Relaxed surfaces of MnTi2O6 (P42/mnm)

Miller indices refer to the conventional cell with roughly a = 4.5 Å, c = 8.8 Å. A slab's termination, or an adsorbate's site, needn't be the most stable one. Unless it was free, the lattice is the bulk crystal's, which may come from another functional.

A (110) slab with H2O added as an adsorbate (2 H, 12 Mn, 73 O and 24 Ti atoms, net moment 0.9 μB), relaxed in r2SCAN+U with the first 36 atoms held:
111
Lattice="8.8165 0 0 0 12.8203 0 0 0 23.6863" pbc="T T F"
O 1.376 3.198 6.113
O 4.423 3.204 6.144
O 7.446 3.203 6.12
O 1.363 9.613 6.12
O 4.387 9.614 6.144
O 7.433 9.609 6.113
Mn 4.403 0.004 7.224
O 0.01 1.242 7.206
O 2.887 1.23 7.161
O 5.902 1.192 7.161
Ti 5.986 3.207 7.159
O 0.011 5.168 7.203
O 2.889 5.183 7.154
O 5.903 5.22 7.156
Mn 4.406 6.414 7.224
O 2.907 7.603 7.16
O 5.922 7.64 7.162
O 8.799 7.652 7.208
Ti 2.824 9.617 7.16
O 2.906 11.63 7.157
O 5.92 11.593 7.153
O 8.797 11.578 7.203
Ti 3.091 3.207 7.338
Mn 8.808 3.204 7.339
Mn 0.001 9.614 7.34
Ti 5.719 9.617 7.339
Ti 7.33 0.005 7.524
Ti 1.48 6.415 7.526
Ti 7.333 6.403 7.525
Ti 1.477 12.813 7.525
O 1.431 3.207 8.634
O 7.391 3.207 8.598
O 1.418 9.616 8.598
O 7.378 9.618 8.634
O 4.407 3.208 8.682
O 4.403 9.618 8.682
O 1.421 0.001 9.348
O 4.407 0.006 9.332
O 7.386 0.005 9.349
O 1.43 6.409 9.332
O 4.456 6.412 9.331
O 7.373 6.405 9.352
Ti 1.487 3.21 10.542
Ti 3.072 6.414 10.49
Ti 7.325 9.617 10.549
Ti 5.783 0.006 10.594
Mn 8.813 -0.001 10.593
O 8.813 1.887 10.589
O 2.964 1.954 10.595
O 5.848 1.955 10.592
Mn 4.407 3.205 10.598
Ti 7.336 3.211 10.628
O 2.97 4.443 10.588
O 5.849 4.439 10.617
O 8.808 4.506 10.599
Mn 8.783 6.412 10.624
O 8.814 8.314 10.591
O 2.967 8.381 10.58
O 5.842 8.384 10.618
Ti 1.475 9.606 10.623
Mn 4.404 9.624 10.588
O 0.001 10.937 10.579
O 2.961 10.869 10.573
O 5.845 10.872 10.588
Ti 3.025 12.815 10.588
Ti 5.873 6.417 10.741
O 1.437 6.41 11.788
O 4.378 6.41 11.838
O 7.41 6.418 11.849
O 1.422 12.816 11.832
O 4.4 12.812 11.846
O 7.39 12.817 11.833
O 4.4 3.192 12.52
O 1.43 9.653 12.546
O 4.399 9.651 12.5
O 1.434 3.183 12.576
O 7.394 3.165 12.57
O 7.399 9.658 12.571
Ti 1.448 6.401 13.588
Ti 7.328 0.022 13.662
Ti 1.474 12.817 13.661
Mn 0.03 3.213 13.825
Mn 8.813 9.615 13.83
Ti 5.745 3.233 13.867
O 0.028 5.144 13.897
O 5.863 5.188 13.939
Mn 4.383 6.429 13.888
O 5.853 7.642 13.908
O 0.052 7.68 13.903
Ti 3.083 9.606 13.853
O 0 1.242 13.97
O 2.905 1.2 14.024
O 5.898 1.221 13.993
Ti 2.871 3.222 14.006
O 2.908 5.213 13.994
O 2.884 7.651 13.991
Ti 5.963 9.618 13.987
O 0.003 11.578 13.999
O 2.886 11.593 14.047
O 5.912 11.625 14.035
Mn 4.402 12.818 13.955
Ti 7.322 6.421 14.132
O 7.445 9.549 15.048
O 4.431 9.617 15.037
O 1.366 3.216 15.054
O 4.399 3.207 15.054
O 7.404 3.22 15.095
O 1.373 9.594 15.068
H 7.53 3.847 15.819
O 7.376 6.429 15.949
H 7.546 7.266 16.4

A (110) slab with H2O added as an adsorbate (2 H, 12 Mn, 73 O and 24 Ti atoms), relaxed in r2SCAN+U with the first 36 atoms held:
111
Lattice="8.8165 0 0 0 12.8203 0 0 0 23.6863" pbc="T T F"
O 1.376 3.198 6.113
O 4.423 3.204 6.144
O 7.446 3.203 6.12
O 1.363 9.613 6.12
O 4.387 9.614 6.144
O 7.433 9.609 6.113
Mn 4.403 0.004 7.224
O 0.01 1.242 7.206
O 2.887 1.23 7.161
O 5.902 1.192 7.161
Ti 5.986 3.207 7.159
O 0.011 5.168 7.203
O 2.889 5.183 7.154
O 5.903 5.22 7.156
Mn 4.406 6.414 7.224
O 2.907 7.603 7.16
O 5.922 7.64 7.162
O 8.799 7.652 7.208
Ti 2.824 9.617 7.16
O 2.906 11.63 7.157
O 5.92 11.593 7.153
O 8.797 11.578 7.203
Ti 3.091 3.207 7.338
Mn 8.808 3.204 7.339
Mn 0.001 9.614 7.34
Ti 5.719 9.617 7.339
Ti 7.33 0.005 7.524
Ti 1.48 6.415 7.526
Ti 7.333 6.403 7.525
Ti 1.477 12.813 7.525
O 1.431 3.207 8.634
O 7.391 3.207 8.598
O 1.418 9.616 8.598
O 7.378 9.618 8.634
O 4.407 3.208 8.682
O 4.403 9.618 8.682
O 4.404 6.396 9.337
O 1.425 12.804 9.347
O 4.403 12.804 9.338
O 7.384 12.809 9.347
O 1.422 6.399 9.353
O 7.387 6.394 9.352
Ti 1.481 3.193 10.546
Ti 7.331 9.611 10.544
O 8.812 1.884 10.579
O 2.964 1.951 10.591
O 5.845 1.951 10.579
Mn 4.406 3.195 10.594
Ti 7.332 3.197 10.64
O 2.964 4.445 10.608
O 5.846 4.446 10.598
O 8.812 4.514 10.604
Ti 3.026 6.396 10.595
Ti 5.783 6.401 10.593
Mn 8.812 6.401 10.595
O 8.813 8.291 10.582
O 2.96 8.356 10.575
O 5.846 8.356 10.583
Ti 1.474 9.603 10.629
Mn 4.405 9.6 10.587
O 2.963 10.849 10.605
O 5.844 10.85 10.613
O 8.814 10.92 10.604
Ti 3.031 12.807 10.608
Ti 5.775 12.813 10.603
Mn 8.813 12.817 10.583
O 1.417 0.009 11.823
O 7.391 0.007 11.821
O 1.421 6.406 11.84
O 7.386 6.414 11.84
O 4.405 0.006 11.855
O 4.405 6.409 11.853
O 4.409 3.181 12.509
O 4.403 9.564 12.502
O 1.418 3.187 12.589
O 7.375 3.18 12.555
O 1.429 9.576 12.56
O 7.393 9.577 12.591
Ti 7.333 12.813 13.645
Ti 1.475 6.385 13.666
Ti 7.328 6.408 13.666
Ti 1.485 12.812 13.652
Mn 0.003 3.184 13.846
Ti 3.077 9.593 13.817
Ti 5.722 3.188 13.855
Mn 8.807 9.603 13.854
O 2.859 11.551 13.947
O 5.923 11.602 13.946
O 2.901 1.171 14.044
O 8.806 1.233 13.978
Ti 2.826 3.181 14.03
O 2.905 5.203 14.019
O 5.923 5.169 14.029
O 8.795 5.158 13.98
Mn 4.402 6.396 13.964
O 0.01 7.639 14.005
Ti 5.989 9.604 14.016
O 0.003 11.566 13.971
O 5.937 1.213 14.084
O 2.891 7.625 14.055
O 5.894 7.591 14.054
Mn 4.407 12.797 14.065
O 4.385 3.195 15.05
O 1.363 3.197 15.068
O 7.434 3.188 15.076
O 1.376 9.616 15.079
O 7.435 9.614 15.073
O 4.416 9.678 15.059
H 4.337 11.223 16.104
O 4.278 12.196 16.222
H 4.969 12.44 16.846

A (110) slab with H2O added as an adsorbate (2 H, 12 Mn, 73 O and 24 Ti atoms, net moment 2 μB), relaxed in r2SCAN+U with the first 36 atoms held:
111
Lattice="8.8165 0 0 0 12.8203 0 0 0 23.6863" pbc="T T F"
O 1.376 3.198 6.113
O 4.423 3.204 6.144
O 7.446 3.203 6.12
O 1.363 9.613 6.12
O 4.387 9.614 6.144
O 7.433 9.609 6.113
Mn 4.403 0.004 7.224
O 0.01 1.242 7.206
O 2.887 1.23 7.161
O 5.902 1.192 7.161
Ti 5.986 3.207 7.159
O 0.011 5.168 7.203
O 2.889 5.183 7.154
O 5.903 5.22 7.156
Mn 4.406 6.414 7.224
O 2.907 7.603 7.16
O 5.922 7.64 7.162
O 8.799 7.652 7.208
Ti 2.824 9.617 7.16
O 2.906 11.63 7.157
O 5.92 11.593 7.153
O 8.797 11.578 7.203
Ti 3.091 3.207 7.338
Mn 8.808 3.204 7.339
Mn 0.001 9.614 7.34
Ti 5.719 9.617 7.339
Ti 7.33 0.005 7.524
Ti 1.48 6.415 7.526
Ti 7.333 6.403 7.525
Ti 1.477 12.813 7.525
O 1.431 3.207 8.634
O 7.391 3.207 8.598
O 1.418 9.616 8.598
O 7.378 9.618 8.634
O 4.407 3.208 8.682
O 4.403 9.618 8.682
O 4.401 6.389 9.334
O 1.423 6.392 9.354
O 7.391 6.386 9.352
O 1.442 12.803 9.355
O 4.396 12.805 9.377
O 7.37 12.807 9.352
Ti 1.481 3.196 10.546
O 2.965 1.939 10.592
O 5.845 1.939 10.573
O 8.81 1.882 10.561
Mn 4.407 3.19 10.589
Ti 7.331 3.2 10.636
O 2.964 4.437 10.609
O 5.846 4.437 10.593
O 8.811 4.507 10.61
Ti 3.027 6.401 10.596
Ti 5.783 6.407 10.586
Mn 8.814 6.402 10.598
O -0.001 8.286 10.572
O 5.845 8.349 10.574
O 2.96 8.351 10.572
Ti 1.478 9.594 10.637
Mn 4.404 9.593 10.64
Ti 7.33 9.602 10.57
O 0.002 10.929 10.601
O 2.967 10.867 10.633
O 5.838 10.868 10.63
Ti 3.001 12.798 10.605
Ti 5.804 12.803 10.585
Mn 8.814 12.817 10.577
O 1.4 0.029 11.818
O 7.4 0.024 11.806
O 1.422 6.406 11.844
O 4.41 6.394 11.847
O 7.385 6.406 11.84
O 4.414 0.048 11.94
O 4.411 3.175 12.503
O 4.405 9.515 12.504
O 1.427 9.551 12.537
O 7.374 9.554 12.545
O 1.413 3.166 12.584
O 7.371 3.159 12.555
Ti 1.47 12.803 13.638
Ti 7.341 12.786 13.618
Ti 1.476 6.391 13.672
Ti 7.334 6.397 13.668
Mn 0.001 3.178 13.842
Ti 5.718 3.172 13.845
O 2.923 11.587 13.761
O 5.882 11.591 13.786
Mn 4.396 12.756 13.827
Ti 5.911 9.557 13.938
Mn 8.803 9.592 13.86
O 8.808 11.571 13.925
O 2.935 1.146 13.977
O 5.879 1.158 14.037
O 8.789 1.225 13.967
Ti 2.828 3.177 14.021
O 5.932 5.133 14.031
O 8.799 5.134 13.975
O 2.894 5.165 14.006
Mn 4.405 6.35 13.954
O 8.81 7.614 14.002
Ti 2.91 9.558 13.965
O 2.924 7.569 14.062
O 5.882 7.562 14.067
O 4.384 3.164 15.044
O 1.423 9.645 14.999
O 7.383 9.642 15.006
O 1.368 3.15 15.061
O 7.433 3.153 15.076
O 4.405 9.78 15.069
H 4.377 11.27 15.697
O 4.31 12.29 15.767
H 5.066 12.614 16.272

A (110) slab with H2O added as an adsorbate (2 H, 12 Mn, 73 O and 24 Ti atoms), relaxed in r2SCAN+U with the first 36 atoms held:
111
Lattice="8.8165 0 0 0 12.8203 0 0 0 23.6863" pbc="T T F"
O 1.376 3.198 6.113
O 4.423 3.204 6.144
O 7.446 3.203 6.12
O 1.363 9.613 6.12
O 4.387 9.614 6.144
O 7.433 9.609 6.113
Mn 4.403 0.004 7.224
O 0.01 1.242 7.206
O 2.887 1.23 7.161
O 5.902 1.192 7.161
Ti 5.986 3.207 7.159
O 0.011 5.168 7.203
O 2.889 5.183 7.154
O 5.903 5.22 7.156
Mn 4.406 6.414 7.224
O 2.907 7.603 7.16
O 5.922 7.64 7.162
O 8.799 7.652 7.208
Ti 2.824 9.617 7.16
O 2.906 11.63 7.157
O 5.92 11.593 7.153
O 8.797 11.578 7.203
Ti 3.091 3.207 7.338
Mn 8.808 3.204 7.339
Mn 0.001 9.614 7.34
Ti 5.719 9.617 7.339
Ti 7.33 0.005 7.524
Ti 1.48 6.415 7.526
Ti 7.333 6.403 7.525
Ti 1.477 12.813 7.525
O 1.431 3.207 8.634
O 7.391 3.207 8.598
O 1.418 9.616 8.598
O 7.378 9.618 8.634
O 4.407 3.208 8.682
O 4.403 9.618 8.682
O 4.396 6.399 9.338
O 4.363 12.811 9.332
O 7.393 12.813 9.341
O 1.424 6.402 9.353
O 7.388 6.396 9.351
O 1.431 12.807 9.357
Ti 1.472 3.198 10.543
Ti 5.764 12.818 10.525
O 8.815 1.891 10.586
O 2.961 1.957 10.606
O 5.841 1.96 10.565
Mn 4.404 3.203 10.591
Ti 7.327 3.198 10.639
O 2.96 4.452 10.609
O 5.845 4.451 10.592
O 8.81 4.518 10.601
Ti 3.025 6.398 10.603
Ti 5.781 6.409 10.587
Mn 8.812 6.405 10.593
O 0.001 8.292 10.574
O 2.958 8.361 10.58
O 5.84 8.358 10.573
Ti 1.479 9.606 10.605
Mn 4.402 9.606 10.584
Ti 7.333 9.612 10.557
O 0.003 10.919 10.613
O 2.957 10.85 10.617
O 5.84 10.856 10.595
Mn 0.013 12.819 10.609
Ti 2.994 0 10.661
O 4.432 0.012 11.835
O 7.37 0.025 11.795
O 1.416 6.413 11.845
O 7.385 6.415 11.838
O 1.406 0.009 11.869
O 4.411 6.414 11.855
O 4.406 3.2 12.505
O 4.406 9.569 12.5
O 1.408 3.199 12.594
O 7.37 3.188 12.557
O 1.408 9.549 12.572
O 7.362 9.547 12.565
Ti 7.339 12.819 13.602
Ti 1.471 6.393 13.67
Ti 7.328 6.408 13.661
Mn 8.81 3.186 13.848
Ti 5.744 9.608 13.814
Mn 8.796 9.608 13.822
O 8.734 11.533 13.846
Ti 1.51 12.795 13.794
Ti 5.712 3.19 13.852
O 2.951 11.583 13.854
Mn 4.425 12.807 13.918
O 2.921 1.185 13.992
O 5.908 1.213 14.032
O 8.781 1.224 13.995
Ti 2.817 3.198 14.022
O 2.899 5.202 14.021
O 5.916 5.181 14.038
O 8.788 5.156 13.987
Mn 4.402 6.401 13.969
O 2.894 7.598 14.045
O 8.802 7.641 14.022
Ti 2.86 9.591 14.009
O 5.921 11.582 14.005
O 5.909 7.621 14.062
O 4.377 3.199 15.045
O 4.384 9.621 15.029
O 1.359 3.178 15.071
O 7.425 3.18 15.08
O 7.44 9.637 15.079
O 1.375 9.729 15.067
H 1.367 11.322 15.877
O 1.479 12.308 15.919
H 0.767 12.662 16.461

A (110) slab (12 Mn, 72 O and 24 Ti atoms, net moment 2 μB), relaxed in r2SCAN+U with the first 36 atoms held:
108
Lattice="8.8165 0 0 0 12.8203 0 0 0 23.6863" pbc="T T F"
O 1.376 3.198 6.113
O 4.423 3.204 6.144
O 7.446 3.203 6.12
O 1.363 9.613 6.12
O 4.387 9.614 6.144
O 7.433 9.609 6.113
Mn 4.403 0.004 7.224
O 0.01 1.242 7.206
O 2.887 1.23 7.161
O 5.902 1.192 7.161
Ti 5.986 3.207 7.159
O 0.011 5.168 7.203
O 2.889 5.183 7.154
O 5.903 5.22 7.156
Mn 4.406 6.414 7.224
O 2.907 7.603 7.16
O 5.922 7.64 7.162
O 8.799 7.652 7.208
Ti 2.824 9.617 7.16
O 2.906 11.63 7.157
O 5.92 11.593 7.153
O 8.797 11.578 7.203
Ti 3.091 3.207 7.338
Mn 8.808 3.204 7.339
Mn 0.001 9.614 7.34
Ti 5.719 9.617 7.339
Ti 7.33 0.005 7.524
Ti 1.48 6.415 7.526
Ti 7.333 6.403 7.525
Ti 1.477 12.813 7.525
O 1.431 3.207 8.634
O 7.391 3.207 8.598
O 1.418 9.616 8.598
O 7.378 9.618 8.634
O 4.407 3.208 8.682
O 4.403 9.618 8.682
O 4.401 6.401 9.332
O 4.4 0.001 9.373
O 7.378 0 9.362
O 1.425 6.402 9.352
O 7.389 6.395 9.35
O 1.431 12.816 9.363
O 2.965 1.939 10.601
O 5.842 1.939 10.59
O 8.81 1.881 10.587
Ti 1.478 3.205 10.55
Mn 4.405 3.198 10.59
Ti 7.33 3.211 10.644
O 2.963 4.442 10.598
O 5.845 4.442 10.584
O 8.813 4.511 10.596
Ti 3.028 6.412 10.595
Ti 5.783 6.418 10.585
Mn 8.814 6.407 10.594
O 0 8.293 10.58
O 2.966 8.363 10.588
O 5.84 8.362 10.59
Mn 4.403 9.613 10.64
Ti 7.33 9.606 10.59
O 0.002 10.941 10.591
O 2.967 10.885 10.609
O 5.836 10.887 10.61
Ti 2.979 12.803 10.566
Ti 5.828 12.808 10.56
Mn 8.812 12.815 10.608
Ti 1.479 9.599 10.653
O 1.414 0.011 11.845
O 7.389 0.001 11.837
O 1.421 6.406 11.834
O 4.41 6.392 11.843
O 7.388 6.405 11.83
O 4.406 0.02 11.933
O 4.403 3.211 12.498
O 1.431 9.602 12.529
O 4.403 9.596 12.504
O 7.375 9.608 12.536
O 1.413 3.192 12.582
O 7.377 3.197 12.55
Mn 4.398 0.007 13.727
Ti 1.477 6.414 13.666
Ti 7.339 6.418 13.66
Ti 1.468 12.817 13.667
Ti 7.331 12.796 13.658
Mn 0.001 3.205 13.844
Ti 5.715 3.215 13.842
Mn 8.806 9.613 13.861
O 2.968 11.644 13.929
O 5.83 11.646 13.947
O 8.814 11.595 13.945
O 2.954 1.189 13.963
O 5.866 1.209 13.961
O 8.785 1.236 13.973
Ti 2.829 3.218 14.016
O 8.802 5.149 13.979
O 2.898 5.193 14.017
O 5.932 5.163 14.038
Mn 4.407 6.381 13.951
O 2.914 7.588 14.011
O 5.896 7.58 14.016
O 8.812 7.636 13.98
Ti 2.935 9.587 13.989
Ti 5.892 9.585 13.97
O 4.386 3.194 15.038
O 1.419 9.656 14.997
O 7.394 9.653 15.003
O 1.369 3.162 15.058
O 7.432 3.171 15.07
O 4.41 9.613 15.053

A (110) slab with NH3 added as an adsorbate (3 H, 12 Mn, 1 N, 72 O and 24 Ti atoms), relaxed in r2SCAN+U with the first 36 atoms held:
112
Lattice="8.8165 0 0 0 12.8203 0 0 0 23.6863" pbc="T T F"
O 1.376 3.198 6.113
O 4.423 3.204 6.144
O 7.446 3.203 6.12
O 1.363 9.613 6.12
O 4.387 9.614 6.144
O 7.433 9.609 6.113
Mn 4.403 0.004 7.224
O 0.01 1.242 7.206
O 2.887 1.23 7.161
O 5.902 1.192 7.161
Ti 5.986 3.207 7.159
O 0.011 5.168 7.203
O 2.889 5.183 7.154
O 5.903 5.22 7.156
Mn 4.406 6.414 7.224
O 2.907 7.603 7.16
O 5.922 7.64 7.162
O 8.799 7.652 7.208
Ti 2.824 9.617 7.16
O 2.906 11.63 7.157
O 5.92 11.593 7.153
O 8.797 11.578 7.203
Ti 3.091 3.207 7.338
Mn 8.808 3.204 7.339
Mn 0.001 9.614 7.34
Ti 5.719 9.617 7.339
Ti 7.33 0.005 7.524
Ti 1.48 6.415 7.526
Ti 7.333 6.403 7.525
Ti 1.477 12.813 7.525
O 1.431 3.207 8.634
O 7.391 3.207 8.598
O 1.418 9.616 8.598
O 7.378 9.618 8.634
O 4.407 3.208 8.682
O 4.403 9.618 8.682
O 4.408 6.412 9.334
O 1.42 6.415 9.353
O 7.387 6.408 9.353
O 1.437 12.812 9.352
O 4.41 12.815 9.371
O 7.37 12.816 9.353
Ti 7.332 9.612 10.543
Ti 3.011 0.007 10.592
Ti 5.8 0.007 10.601
O 2.97 1.939 10.61
O 5.844 1.94 10.609
O 8.808 1.879 10.581
Ti 1.479 3.207 10.575
Mn 4.406 3.207 10.638
Ti 7.329 3.211 10.642
O 2.967 4.456 10.594
O 5.847 4.455 10.59
O 8.81 4.522 10.589
Ti 3.026 6.399 10.587
Ti 5.783 6.405 10.595
Mn 8.812 6.407 10.596
O 8.813 8.301 10.594
O 2.963 8.37 10.58
O 5.847 8.37 10.594
Ti 1.48 9.608 10.634
Mn 4.405 9.614 10.589
O 2.965 10.867 10.594
O 5.845 10.868 10.607
O 8.815 10.929 10.582
Mn 8.813 12.818 10.57
O 1.423 6.411 11.837
O 4.401 6.424 11.847
O 7.387 6.412 11.841
O 1.41 12.81 11.809
O 7.404 12.804 11.814
O 4.4 12.791 11.935
O 1.436 3.214 12.548
O 4.408 3.234 12.509
O 7.379 3.216 12.534
O 4.405 9.594 12.502
O 1.433 9.612 12.557
O 7.398 9.613 12.589
Ti 1.464 0.013 13.62
Ti 7.346 12.818 13.627
Ti 1.471 6.398 13.664
Ti 7.329 6.401 13.67
Ti 3.091 9.604 13.838
Mn 8.81 9.609 13.847
O 2.933 1.176 13.905
O 5.88 1.179 13.898
O 8.812 1.221 13.943
Mn 0.001 3.201 13.863
Mn 4.407 12.818 13.86
Ti 2.901 3.229 13.965
Ti 5.876 3.227 13.973
O 2.918 5.231 14.04
O 5.889 5.225 14.028
O 8.812 5.181 13.989
Mn 4.402 6.438 13.953
O 5.909 7.622 14.036
O 0.008 7.661 13.99
O 2.882 7.655 14.046
Ti 5.985 9.601 14.015
O 0.017 11.572 13.967
O 2.907 11.601 13.976
O 5.887 11.625 13.958
O 1.414 3.164 15.018
O 7.385 3.162 15.003
O 4.423 9.657 15.047
O 4.399 3.113 15.07
O 1.383 9.644 15.076
O 7.438 9.644 15.069
N 4.409 0.177 15.869
H 4.46 1.189 16.032
H 5.203 12.509 16.274
H 3.557 12.613 16.264

A (110) slab with NH3 added as an adsorbate (3 H, 12 Mn, 1 N, 72 O and 24 Ti atoms), relaxed in r2SCAN+U with the first 36 atoms held:
112
Lattice="8.8165 0 0 0 12.8203 0 0 0 23.6863" pbc="T T F"
O 1.376 3.198 6.113
O 4.423 3.204 6.144
O 7.446 3.203 6.12
O 1.363 9.613 6.12
O 4.387 9.614 6.144
O 7.433 9.609 6.113
Mn 4.403 0.004 7.224
O 0.01 1.242 7.206
O 2.887 1.23 7.161
O 5.902 1.192 7.161
Ti 5.986 3.207 7.159
O 0.011 5.168 7.203
O 2.889 5.183 7.154
O 5.903 5.22 7.156
Mn 4.406 6.414 7.224
O 2.907 7.603 7.16
O 5.922 7.64 7.162
O 8.799 7.652 7.208
Ti 2.824 9.617 7.16
O 2.906 11.63 7.157
O 5.92 11.593 7.153
O 8.797 11.578 7.203
Ti 3.091 3.207 7.338
Mn 8.808 3.204 7.339
Mn 0.001 9.614 7.34
Ti 5.719 9.617 7.339
Ti 7.33 0.005 7.524
Ti 1.48 6.415 7.526
Ti 7.333 6.403 7.525
Ti 1.477 12.813 7.525
O 1.431 3.207 8.634
O 7.391 3.207 8.598
O 1.418 9.616 8.598
O 7.378 9.618 8.634
O 4.407 3.208 8.682
O 4.403 9.618 8.682
O 4.374 0.025 9.321
O 7.395 0.019 9.339
O 4.408 6.439 9.335
O 1.426 0.02 9.354
O 1.42 6.432 9.351
O 7.386 6.428 9.351
Ti 5.769 0.01 10.531
Ti 7.33 9.636 10.54
Mn 0.008 0.009 10.609
Ti 2.998 0.016 10.633
O 8.798 1.912 10.625
O 2.972 1.98 10.624
O 5.853 1.978 10.599
Ti 1.478 3.222 10.56
Mn 4.414 3.229 10.577
Ti 7.331 3.227 10.592
O 2.967 4.471 10.574
O 5.852 4.47 10.553
O 8.807 4.535 10.568
Ti 3.026 6.43 10.588
Ti 5.785 6.436 10.599
Mn 8.811 6.423 10.597
O 8.807 8.314 10.616
O 2.961 8.382 10.61
O 5.845 8.385 10.628
Mn 4.398 9.636 10.602
O 0.007 10.937 10.581
O 2.955 10.874 10.583
O 5.839 10.87 10.567
Ti 1.474 9.629 10.657
O 1.42 6.414 11.833
O 4.404 6.405 11.847
O 7.388 6.396 11.841
O 4.426 12.793 11.816
O 7.368 12.767 11.787
O 1.416 0.009 11.862
O 4.445 3.301 12.493
O 4.384 9.678 12.526
O 1.43 3.295 12.575
O 7.363 3.326 12.578
O 1.43 9.649 12.585
O 7.386 9.683 12.6
Ti 7.326 12.782 13.601
O 3.005 1.281 13.743
O 8.71 1.311 13.737
Ti 3.082 3.277 13.748
Ti 7.335 6.398 13.673
Ti 1.476 6.465 13.661
Ti 1.492 0.174 13.763
Mn 8.775 3.216 13.796
Mn 8.786 9.659 13.849
Mn 4.426 0.021 13.884
O 5.921 1.217 13.947
O 8.805 7.682 13.947
Ti 3.063 9.682 13.883
O 0.026 5.187 14.034
Mn 4.407 6.44 13.955
O 5.914 7.632 14
O 2.911 7.662 13.983
Ti 5.967 9.628 14.036
O 0.024 11.646 14.043
O 5.886 11.63 14.041
Ti 5.953 3.207 14.056
O 2.892 5.225 14.055
O 5.9 5.23 14.083
O 2.875 11.687 14.098
O 4.38 3.174 15.033
O 1.417 2.931 15.112
O 7.447 3.166 15.07
O 1.406 9.592 15.128
O 4.407 9.635 15.068
O 7.439 9.649 15.082
N 1.396 1.632 15.718
H 1.27 10.233 15.831
H 0.547 1.636 16.283
H 2.193 1.658 16.352

A (110) slab with NH3 added as an adsorbate (3 H, 12 Mn, 1 N, 72 O and 24 Ti atoms), relaxed in r2SCAN+U with the first 36 atoms held:
112
Lattice="8.8165 0 0 0 12.8203 0 0 0 23.6863" pbc="T T F"
O 1.376 3.198 6.113
O 4.423 3.204 6.144
O 7.446 3.203 6.12
O 1.363 9.613 6.12
O 4.387 9.614 6.144
O 7.433 9.609 6.113
Mn 4.403 0.004 7.224
O 0.01 1.242 7.206
O 2.887 1.23 7.161
O 5.902 1.192 7.161
Ti 5.986 3.207 7.159
O 0.011 5.168 7.203
O 2.889 5.183 7.154
O 5.903 5.22 7.156
Mn 4.406 6.414 7.224
O 2.907 7.603 7.16
O 5.922 7.64 7.162
O 8.799 7.652 7.208
Ti 2.824 9.617 7.16
O 2.906 11.63 7.157
O 5.92 11.593 7.153
O 8.797 11.578 7.203
Ti 3.091 3.207 7.338
Mn 8.808 3.204 7.339
Mn 0.001 9.614 7.34
Ti 5.719 9.617 7.339
Ti 7.33 0.005 7.524
Ti 1.48 6.415 7.526
Ti 7.333 6.403 7.525
Ti 1.477 12.813 7.525
O 1.431 3.207 8.634
O 7.391 3.207 8.598
O 1.418 9.616 8.598
O 7.378 9.618 8.634
O 4.407 3.208 8.682
O 4.403 9.618 8.682
O 4.407 6.414 9.334
O 1.42 6.417 9.353
O 7.387 6.41 9.353
O 1.437 12.813 9.353
O 4.409 12.817 9.371
O 7.369 12.818 9.354
Ti 7.332 9.614 10.543
Ti 3.01 0.01 10.592
Ti 5.799 0.01 10.6
Mn 8.812 0 10.572
O 2.97 1.941 10.612
O 5.843 1.942 10.612
O 8.807 1.88 10.581
Ti 1.478 3.209 10.577
Mn 4.405 3.21 10.64
Ti 7.328 3.212 10.643
O 2.966 4.459 10.593
O 5.846 4.458 10.59
O 8.809 4.525 10.587
Ti 3.026 6.4 10.587
Ti 5.782 6.407 10.594
Mn 8.812 6.409 10.596
O 8.813 8.304 10.596
O 2.962 8.372 10.582
O 5.847 8.372 10.595
Ti 1.48 9.61 10.635
Mn 4.405 9.617 10.589
O 2.965 10.869 10.594
O 5.845 10.869 10.607
O 8.815 10.93 10.581
O 1.423 6.413 11.838
O 4.4 6.426 11.847
O 7.387 6.414 11.841
O 1.41 12.81 11.809
O 7.403 12.804 11.815
O 4.4 12.792 11.934
O 1.434 3.218 12.546
O 4.406 3.242 12.509
O 7.379 3.219 12.537
O 4.406 9.602 12.502
O 1.434 9.619 12.558
O 7.397 9.619 12.59
Ti 1.466 0.017 13.619
Ti 7.346 0.001 13.626
Ti 1.471 6.4 13.663
Ti 7.33 6.404 13.669
Ti 3.092 9.609 13.836
Mn 8.81 9.614 13.847
Mn 4.408 0.004 13.86
O 2.934 1.184 13.896
O 5.88 1.186 13.888
O 8.813 1.226 13.942
Mn 0.003 3.205 13.863
Ti 2.905 3.233 13.959
Ti 5.883 3.23 13.979
O 2.919 5.235 14.039
O 5.889 5.227 14.029
O 8.813 5.184 13.988
Mn 4.402 6.441 13.951
O 5.909 7.626 14.033
O 0.009 7.665 13.989
O 2.882 7.658 14.045
Ti 5.986 9.607 14.018
O 0.018 11.576 13.967
O 2.911 11.609 13.979
O 5.887 11.632 13.965
O 1.418 3.168 15.013
O 7.387 3.166 15.006
O 4.423 9.66 15.047
O 4.4 3.114 15.068
O 1.382 9.65 15.078
O 7.44 9.648 15.07
N 4.409 0.206 15.868
H 4.406 1.221 16.015
H 3.583 12.599 16.274
H 5.231 12.597 16.278
